Relaxed structures: F-43m ZnS(110) on I41/amd TiO2(112)

3 cells of ZnS(110) on 2 of TiO2(112), with [001] along [1-10]; the film is strained by −0.3% and −4.2% in the plane and +1.4% along its normal. The learned potential PET-MAD placed the film on the substrate, for up to three pairs of terminations. DFT then relaxed up to 6 Å on each side of the interface, with the rest of the substrate held and the rest of the film rigid, and the same atoms of each slab alone.

The interface (64 O, 30 S, 32 Ti and 30 Zn atoms), relaxed in r2SCAN+rVV10:
156
Lattice="5.3533 0 0 0 10.9188 0 0 0 50.4" pbc="T T F"
O 5.276 2.22 6.684
O 4.09 4.95 6.686
O 5.276 7.679 6.684
O 4.09 10.409 6.686
Ti 4.228 1.005 7.671
Ti 5.136 3.733 7.671
Ti 4.228 6.464 7.671
Ti 5.136 9.193 7.671
O 0.067 0.151 8.665
O 3.947 2.88 8.666
O 0.067 5.61 8.665
O 3.947 8.339 8.666
O 2.679 0.786 8.926
O 1.334 3.515 8.928
O 2.679 6.245 8.926
O 1.334 8.975 8.928
Ti 2.595 2.453 9.953
Ti 1.419 5.182 9.95
Ti 2.595 7.912 9.953
Ti 1.419 10.641 9.95
O 1.326 1.464 10.919
O 2.688 4.193 10.92
O 1.326 6.923 10.919
O 2.688 9.653 10.92
O 3.99 2.121 11.303
O 0.023 4.851 11.302
O 3.99 7.58 11.303
O 0.023 10.311 11.302
Ti 0 1.102 12.265
Ti 4.015 3.832 12.265
Ti 0 6.561 12.265
Ti 4.015 9.291 12.265
O 4.015 0.102 13.238
O 0 2.831 13.238
O 4.015 5.561 13.238
O 0 8.291 13.238
O 1.338 0.79 13.625
O 2.677 3.52 13.625
O 1.338 6.249 13.625
O 2.677 8.979 13.625
Ti 1.338 2.519 14.598
Ti 2.677 5.249 14.598
Ti 1.338 7.979 14.598
Ti 2.677 10.709 14.598
O 2.677 1.519 15.571
O 1.338 4.249 15.571
O 2.677 6.978 15.571
O 1.338 9.708 15.571
O 0 2.208 15.958
O 4.015 4.937 15.958
O 0 7.667 15.958
O 4.015 10.397 15.958
Ti 4.015 1.207 16.931
Ti 0 3.937 16.931
Ti 4.015 6.667 16.931
Ti 0 9.396 16.931
O 0 0.207 17.903
O 4.015 2.937 17.903
O 0 5.666 17.903
O 4.015 8.396 17.903
O 2.677 0.895 18.291
O 1.338 3.625 18.291
O 2.677 6.355 18.291
O 1.338 9.084 18.291
Ti 2.677 2.625 19.263
Ti 1.338 5.354 19.263
Ti 2.677 8.084 19.263
Ti 1.338 10.814 19.263
O 1.313 1.632 20.226
O 2.708 4.353 20.201
O 1.31 7.085 20.227
O 2.755 9.83 20.158
O 5.339 5.004 20.64
O 4.007 7.731 20.615
O 4.014 2.277 20.659
O 0.053 10.472 20.652
Ti 0.003 1.325 21.63
Ti 5.313 6.708 21.553
Ti 4.069 9.483 21.559
Ti 3.986 3.97 21.656
O 4.141 0.203 22.666
O 5.246 2.961 22.748
O 4.077 5.675 22.679
O 5.201 8.392 22.675
O 2.538 9.189 22.674
O 2.51 3.69 22.772
O 1.324 6.378 22.84
O 1.421 1.02 22.854
Ti 2.6 0.057 23.83
Ti 2.605 5.638 23.848
Ti 1.413 8.354 23.801
Ti 1.462 2.825 24.039
O 2.529 7.24 24.803
O 1.606 9.821 24.838
O 2.545 1.595 24.914
O 2.06 4.336 25.061
S 5.069 2.674 26.126
S 4.935 6.237 26.123
S 4.502 9.934 26.095
Zn 3.602 4.413 26.488
Zn 3.472 7.949 26.473
Zn 3.559 1.013 26.585
Zn 0.581 9.922 27.942
Zn 0.688 6.224 28.131
S 2.042 0.801 28.24
Zn 0.76 2.683 28.193
S 1.996 8.103 28.193
S 2.175 4.465 28.262
S 4.789 9.905 30.042
Zn 3.376 0.777 30.129
S 4.771 2.62 30.085
S 4.771 6.296 30.088
Zn 3.342 8.119 30.086
Zn 3.421 4.464 30.178
S 2.076 0.815 32.025
Zn 0.682 2.635 32.025
S 2.076 4.455 32.025
Zn 0.682 6.274 32.025
S 2.076 8.094 32.025
Zn 0.682 9.914 32.025
Zn 3.359 0.815 33.95
S 4.753 2.635 33.95
Zn 3.359 4.455 33.95
S 4.753 6.274 33.95
Zn 3.359 8.094 33.95
S 4.753 9.914 33.95
S 2.076 0.815 35.876
Zn 0.682 2.635 35.876
S 2.076 4.455 35.876
Zn 0.682 6.274 35.876
S 2.076 8.094 35.876
Zn 0.682 9.914 35.876
Zn 3.359 0.815 37.801
S 4.753 2.635 37.801
Zn 3.359 4.455 37.801
S 4.753 6.274 37.801
Zn 3.359 8.094 37.801
S 4.753 9.914 37.801
S 2.097 0.821 39.749
Zn 0.696 2.641 39.692
S 2.097 4.46 39.749
Zn 0.696 6.28 39.692
S 2.097 8.1 39.749
Zn 0.696 9.92 39.692
S 4.746 2.644 41.611
S 4.746 6.284 41.611
S 4.746 9.924 41.611
Zn 3.342 0.824 41.745
Zn 3.342 4.464 41.745
Zn 3.342 8.104 41.745
Zn 1.061 2.646 43.121
Zn 1.061 6.285 43.121
Zn 1.061 9.925 43.121
S 2.18 0.825 43.726
S 2.18 4.465 43.726
S 2.18 8.104 43.726

The strained slab of F-43m ZnS(110) alone (30 S and 30 Zn atoms), relaxed in r2SCAN+rVV10:
60
Lattice="5.3533 0 0 0 10.9188 0 0 0 30.72" pbc="T T F"
S 4.867 2.632 6.535
S 4.867 6.272 6.534
S 4.867 9.912 6.534
Zn 3.738 0.812 7.137
Zn 3.738 4.452 7.137
Zn 3.738 8.092 7.137
Zn 0.67 2.631 8.524
Zn 0.67 6.27 8.524
Zn 0.67 9.91 8.524
S 2.077 0.811 8.658
S 2.077 4.45 8.658
S 2.077 8.09 8.658
S 4.783 2.627 10.525
S 4.783 6.267 10.525
S 4.783 9.906 10.524
Zn 3.379 0.807 10.578
Zn 3.379 4.447 10.578
Zn 3.379 8.086 10.578
S 2.081 0.802 12.474
Zn 0.687 2.622 12.474
S 2.081 4.442 12.474
Zn 0.687 6.262 12.474
S 2.081 8.082 12.474
Zn 0.687 9.901 12.474
Zn 3.363 0.802 14.399
S 4.757 2.622 14.399
Zn 3.363 4.442 14.399
S 4.757 6.262 14.399
Zn 3.363 8.081 14.399
S 4.757 9.901 14.399
S 2.081 0.802 16.324
Zn 0.687 2.622 16.325
S 2.081 4.442 16.324
Zn 0.687 6.262 16.325
S 2.081 8.082 16.324
Zn 0.687 9.901 16.325
Zn 3.363 0.802 18.25
S 4.757 2.622 18.25
Zn 3.363 4.442 18.25
S 4.757 6.262 18.25
Zn 3.363 8.081 18.25
S 4.757 9.901 18.25
Zn 0.7 2.628 20.141
Zn 0.7 6.268 20.141
Zn 0.7 9.907 20.141
S 2.102 0.808 20.198
S 2.102 4.448 20.198
S 2.102 8.087 20.198
S 4.75 2.632 22.06
S 4.75 6.271 22.06
S 4.75 9.911 22.06
Zn 3.346 0.812 22.194
Zn 3.346 4.451 22.194
Zn 3.346 8.091 22.194
Zn 1.066 2.633 23.57
Zn 1.066 6.273 23.57
Zn 1.066 9.912 23.57
S 2.185 0.812 24.174
S 2.185 4.452 24.174
S 2.185 8.092 24.174
